Relaxed surfaces of CuSn (P63/mmc)

Miller indices refer to the conventional cell with roughly a = 4.1 Å, c = 5.1 Å. A slab's termination, or an adsorbate's site, needn't be the most stable one. Unless it was free, the lattice is the bulk crystal's, which may come from another functional.

A (11-22) slab with O added as an adsorbate (Cu10OSn10), relaxed in RPBE with the first 11 atoms held:
21
Lattice="6.6598 0 0 0 7.3454 0 0 0 22.4548" pbc="T T F"
Sn 1.14 4.642 6.387
Sn 3.919 6.094 6.608
Cu 5.297 3.912 7.437
Cu 1.853 0.108 7.589
Cu 6.266 6.263 7.97
Sn 6.254 1.542 8.299
Sn 2.984 2.67 8.271
Cu 3.97 0.18 9.123
Cu 0.646 3.863 9.145
Sn 4.949 4.966 9.977
Sn 1.619 6.254 9.977
Cu 5.907 0.136 10.834
Cu 2.624 3.914 10.878
Sn 0.368 2.556 11.541
Sn 3.642 1.547 11.568
Cu 3.603 6.253 11.957
Cu 1.37 0.086 12.393
Cu 4.484 3.905 12.595
O 6.587 4.065 13.138
Sn 5.861 6.219 13.436
Sn 2.012 4.928 13.804
